Relaxed structures: Pnma GdGaO3(100) on Fd-3m La2Hf2O7(110)

2 cells of GdGaO3(100) on 1 of La2Hf2O7(110), with [010] along [1-10]; the film is strained by +1.6% and +0.2% in the plane and −0.5% along its normal. The learned potential PET-MAD placed the film on the substrate, for up to three pairs of terminations. DFT then relaxed up to 6 Å on each side of the interface, with the rest of the substrate held and the rest of the film rigid, and the same atoms of each slab alone.

The interface (28 Ga, 28 Gd, 20 Hf, 20 La and 154 O atoms), relaxed in r2SCAN+rVV10:
250
Lattice="7.5917 0 0 0 10.7363 0 0 0 51.84" pbc="T T F"
O 1.687 8.109 6.59
O 5.905 8.106 6.595
La 3.79 9.571 6.8
Hf 7.59 9.229 6.934
O 6.118 0.011 7.15
O 1.476 0.012 7.151
O 3.797 0.723 8.429
La 1.924 6.697 8.562
La 5.668 6.697 8.561
O 3.793 8.301 8.617
O 0 2.124 8.682
O 3.796 5.185 8.671
O 0.001 5.505 8.699
O 0.002 8.545 8.746
Hf 1.805 1.203 8.752
Hf 5.788 1.2 8.752
O 2.256 2.701 10.117
O 5.335 2.703 10.114
O 1.581 10.7 10.254
O 6.01 10.699 10.256
La 7.59 4.045 10.417
Hf 3.795 4.097 10.443
Hf 0 9.323 10.644
La 3.795 9.255 10.658
O 2.236 5.364 10.939
O 5.355 5.362 10.941
O 1.579 8.074 10.93
O 6.014 8.072 10.927
O 3.796 0 12.463
La 1.898 1.342 12.463
La 5.694 1.342 12.463
O 0 2.684 12.463
O 3.796 3.165 12.463
O 0 5.849 12.463
Hf 1.898 6.71 12.463
Hf 5.694 6.71 12.463
O 3.796 7.572 12.463
O 0 10.256 12.463
O 2.238 5.368 14.021
O 5.354 5.368 14.021
O 1.558 8.052 14.021
O 6.034 8.052 14.021
La 0 4.026 14.361
Hf 3.796 4.026 14.361
Hf 0 9.394 14.361
La 3.796 9.394 14.361
O 1.558 0 14.701
O 6.034 0 14.701
O 2.238 2.684 14.701
O 5.354 2.684 14.701
O 3.796 0.481 16.259
Hf 1.898 1.342 16.259
Hf 5.694 1.342 16.259
O 0 2.203 16.259
O 3.796 4.887 16.259
O 0 5.368 16.259
La 1.898 6.71 16.259
La 5.694 6.71 16.259
O 3.796 8.052 16.259
O 0 8.533 16.259
O 1.558 0 17.817
O 6.034 0 17.817
O 2.238 2.684 17.817
O 5.354 2.684 17.817
La 0 4.026 18.157
Hf 3.796 4.026 18.157
Hf 0 9.394 18.157
La 3.796 9.394 18.157
O 2.238 5.368 18.497
O 5.354 5.368 18.497
O 1.558 8.052 18.497
O 6.034 8.052 18.497
La 1.88 1.357 20.038
La 5.637 1.398 19.988
O 7.581 2.724 20.1
O 3.73 3.22 20.073
O 0.013 5.821 20.053
Hf 1.887 6.694 20.05
Hf 5.731 6.673 20.058
O 3.82 7.511 20.058
O 0.073 10.276 20.063
O 3.74 10.675 20.095
O 1.565 8.223 21.368
O 6.076 8.099 21.535
O 5.356 5.385 21.64
O 2.232 5.469 21.711
La 3.847 9.085 21.877
Hf 0.004 9.345 21.92
O 5.916 0.076 21.976
Hf 3.774 4.129 22.028
La 7.56 4.137 22.062
O 5.295 2.707 22.201
O 1.564 0.011 22.43
O 2.158 2.781 22.359
Hf 5.709 1.258 23.53
Hf 1.751 1.394 23.753
O 7.453 2.233 23.762
O 0.407 8.376 23.804
O 3.853 4.875 23.95
O 3.885 7.948 23.99
O 0.048 5.38 24.05
O 3.752 1.018 24.227
La 2.06 6.431 24.318
O 6.062 10.182 24.422
La 5.635 6.269 24.472
O 0.927 0.476 25.439
Hf 0.055 9.366 25.439
La 4.056 9.704 25.587
O 1.673 8.236 26.282
O 6.367 8.094 26.362
O 5.813 5.506 26.897
O 2.431 5.577 26.895
O 5.795 0.095 27.044
O 2.699 0.111 27.211
Gd 0.469 1.079 27.634
Gd 0.327 6.599 27.556
O 4.144 3.344 27.737
O 4.116 8.577 27.841
Ga 2.341 4.005 27.972
Ga 5.966 3.97 27.989
O 0.363 4.262 27.988
Ga 2.271 9.171 28.043
Ga 5.958 9.187 28.072
O 0.334 9.682 28.111
Gd 4.135 6.387 28.242
Gd 4.235 1.187 28.344
O 6.442 2.269 28.924
O 1.905 2.277 28.971
O 1.794 7.577 29.098
O 6.465 7.594 29.113
O 2.635 4.905 29.643
O 5.668 4.9 29.644
O 5.66 10.25 29.708
O 2.559 10.2 29.761
Gd 0.363 3.708 30.307
Gd 0.358 9.116 30.405
O 4.138 7.024 30.524
O 4.158 1.705 30.574
Ga 2.271 1.13 30.726
Ga 6.035 1.138 30.749
Ga 2.234 6.511 30.715
Ga 6.05 6.517 30.72
O 0.343 0.665 30.831
O 0.35 5.929 30.888
Gd 4.149 3.935 31.087
Gd 4.135 9.236 31.074
O 1.861 2.742 31.81
O 6.448 2.758 31.803
O 1.844 8.092 31.859
O 6.455 8.105 31.854
O 2.665 0.048 32.368
O 5.62 0.076 32.362
O 2.665 5.416 32.368
O 5.62 5.444 32.362
Gd 0.348 1.222 33.141
Gd 0.348 6.591 33.141
O 4.166 3.248 33.304
O 4.166 8.616 33.304
Ga 2.249 3.817 33.478
Ga 6.045 3.818 33.478
Ga 2.249 9.185 33.478
Ga 6.045 9.186 33.478
O 0.332 4.385 33.649
O 0.332 9.753 33.649
Gd 4.149 1.045 33.812
Gd 4.149 6.413 33.812
O 1.835 2.217 34.586
O 6.469 2.188 34.592
O 1.835 7.585 34.586
O 6.469 7.556 34.592
O 2.673 4.873 35.112
O 5.629 4.901 35.117
O 2.673 10.242 35.112
O 5.629 10.269 35.117
Gd 0.354 3.726 35.892
Gd 0.354 9.094 35.892
O 4.127 1.699 36.055
O 4.127 7.068 36.055
Ga 2.249 1.131 36.227
Ga 6.045 1.132 36.227
Ga 2.249 6.499 36.227
Ga 6.045 6.5 36.227
O 0.371 0.562 36.398
O 0.371 5.93 36.398
Gd 4.144 3.907 36.562
Gd 4.144 9.275 36.562
O 6.461 2.731 37.337
O 1.823 2.759 37.341
O 1.823 8.127 37.341
O 6.461 8.099 37.337
O 2.665 0.048 37.867
O 5.62 0.076 37.861
O 2.665 5.416 37.867
O 5.62 5.444 37.861
Gd 0.348 1.222 38.64
Gd 0.348 6.591 38.64
O 4.166 3.248 38.803
O 4.166 8.616 38.803
Ga 2.249 3.817 38.977
Ga 6.045 3.818 38.977
Ga 2.249 9.185 38.977
Ga 6.045 9.186 38.977
O 0.332 4.385 39.148
O 0.332 9.753 39.148
Gd 4.149 1.045 39.311
Gd 4.149 6.413 39.311
O 1.835 2.217 40.084
O 6.469 2.188 40.091
O 1.835 7.585 40.084
O 6.469 7.556 40.091
O 2.665 4.914 40.595
O 5.617 4.908 40.598
O 2.665 10.282 40.595
O 5.617 10.276 40.598
Gd 0.348 3.737 41.34
Gd 0.348 9.105 41.34
O 4.144 1.675 41.627
O 4.144 7.043 41.627
Ga 2.22 1.12 41.737
Ga 6.072 1.116 41.738
Ga 2.22 6.488 41.737
Ga 6.072 6.484 41.738
O 0.353 0.549 41.942
O 0.353 5.918 41.942
Gd 4.143 3.959 42.077
Gd 4.143 9.327 42.077
O 1.849 2.78 42.699
O 6.441 2.781 42.697
O 1.849 8.149 42.699
O 6.441 8.149 42.697
O 2.641 0.016 43.396
O 5.651 0.017 43.392
O 2.641 5.384 43.396
O 5.651 5.385 43.392
Gd 0.352 1.153 44.25
O 4.147 3.476 44.338
Gd 0.352 6.521 44.25
O 4.147 8.844 44.338
Ga 2.116 3.678 44.362
Ga 6.178 3.676 44.36
Ga 2.116 9.046 44.362
Ga 6.178 9.044 44.36
Gd 4.147 1.305 44.635
Gd 4.147 6.673 44.635
O 0.35 4.373 44.715
O 0.35 9.742 44.715
O 2.105 2.044 45.307
O 6.189 2.042 45.304
O 2.105 7.412 45.307
O 6.189 7.41 45.304

The strained slab of Pnma GdGaO3(100) alone (28 Ga, 28 Gd and 84 O atoms), relaxed in r2SCAN+rVV10:
140
Lattice="7.5917 0 0 0 10.7363 0 0 0 32" pbc="T T F"
O 2.39 0.212 6.882
O 5.904 0.212 6.881
O 2.39 5.58 6.881
O 5.904 5.58 6.881
O 4.147 3.298 7.524
O 4.147 8.666 7.524
Gd 0.351 0.983 7.562
Gd 0.351 6.353 7.56
Ga 2.373 3.962 7.839
Ga 5.921 3.963 7.839
O 0.351 4.132 7.829
Ga 2.373 9.33 7.839
Ga 5.921 9.33 7.839
O 0.351 9.498 7.829
Gd 4.147 1.112 7.962
Gd 4.147 6.48 7.963
O 1.883 2.275 8.82
O 6.41 2.276 8.82
O 1.883 7.643 8.82
O 6.41 7.644 8.82
O 2.614 4.882 9.5
O 5.681 4.884 9.499
O 2.614 10.25 9.5
O 5.681 10.252 9.498
Gd 0.354 3.705 10.14
Gd 0.354 9.072 10.14
O 4.145 1.693 10.291
O 4.145 7.061 10.292
Ga 2.278 1.162 10.489
Ga 6.015 1.166 10.488
Ga 2.278 6.53 10.489
Ga 6.015 6.534 10.488
O 0.352 0.638 10.555
O 0.352 6.006 10.556
Gd 4.15 3.903 10.864
Gd 4.15 9.271 10.864
O 1.849 2.731 11.624
O 6.453 2.738 11.619
O 1.849 8.099 11.624
O 6.453 8.106 11.619
O 2.664 0.055 12.141
O 5.62 0.083 12.135
O 2.664 5.423 12.141
O 5.62 5.451 12.135
Gd 0.348 1.229 12.914
Gd 0.348 6.597 12.914
O 4.166 3.255 13.077
O 4.166 8.623 13.077
Ga 2.248 3.823 13.251
Ga 6.044 3.824 13.251
Ga 2.248 9.192 13.251
Ga 6.044 9.192 13.251
O 0.332 4.391 13.422
O 0.332 9.759 13.422
Gd 4.149 1.051 13.585
Gd 4.149 6.419 13.585
O 1.835 2.224 14.358
O 6.469 2.195 14.365
O 1.835 7.592 14.358
O 6.469 7.563 14.365
O 2.673 4.88 14.884
O 5.629 4.908 14.89
O 2.673 10.248 14.884
O 5.629 10.276 14.89
Gd 0.354 3.732 15.665
Gd 0.354 9.1 15.665
O 4.127 1.706 15.828
O 4.127 7.074 15.828
Ga 2.249 1.138 15.999
Ga 6.045 1.139 15.999
Ga 2.249 6.506 15.999
Ga 6.045 6.507 15.999
O 0.371 0.569 16.171
O 0.371 5.937 16.171
Gd 4.144 3.913 16.334
Gd 4.144 9.281 16.334
O 6.461 2.738 17.11
O 1.823 2.766 17.114
O 1.823 8.134 17.114
O 6.461 8.106 17.11
O 2.664 0.055 17.64
O 5.62 0.083 17.634
O 2.664 5.423 17.64
O 5.62 5.451 17.634
Gd 0.348 1.229 18.413
Gd 0.348 6.597 18.413
O 4.166 3.255 18.576
O 4.166 8.623 18.576
Ga 2.248 3.823 18.749
Ga 6.044 3.824 18.75
Ga 2.248 9.192 18.749
Ga 6.044 9.192 18.75
O 0.332 4.391 18.921
O 0.332 9.759 18.921
Gd 4.149 1.051 19.083
Gd 4.149 6.419 19.083
O 1.835 2.224 19.857
O 6.469 2.195 19.864
O 1.835 7.592 19.857
O 6.469 7.563 19.864
O 2.665 4.92 20.368
O 5.617 4.915 20.371
O 2.665 10.289 20.368
O 5.617 10.283 20.371
Gd 0.348 3.744 21.113
Gd 0.348 9.112 21.113
O 4.144 1.681 21.399
O 4.144 7.049 21.399
Ga 2.22 1.126 21.509
Ga 6.072 1.123 21.511
Ga 2.22 6.494 21.509
Ga 6.072 6.491 21.511
O 0.353 0.556 21.715
O 0.353 5.924 21.715
Gd 4.143 3.965 21.85
Gd 4.143 9.333 21.85
O 1.848 2.787 22.471
O 6.441 2.787 22.47
O 1.848 8.155 22.471
O 6.441 8.155 22.47
O 2.641 0.023 23.169
O 5.65 0.023 23.165
O 2.641 5.391 23.169
O 5.65 5.391 23.165
Gd 0.351 1.159 24.023
Gd 0.351 6.527 24.023
O 4.147 3.483 24.111
Ga 2.116 3.684 24.134
Ga 6.177 3.683 24.133
O 4.147 8.851 24.111
Ga 2.116 9.053 24.134
Ga 6.177 9.051 24.133
Gd 4.147 1.312 24.408
Gd 4.147 6.68 24.408
O 0.35 4.38 24.487
O 0.35 9.748 24.487
O 6.189 2.048 25.076
O 2.105 2.051 25.08
O 2.105 7.419 25.08
O 6.189 7.416 25.076
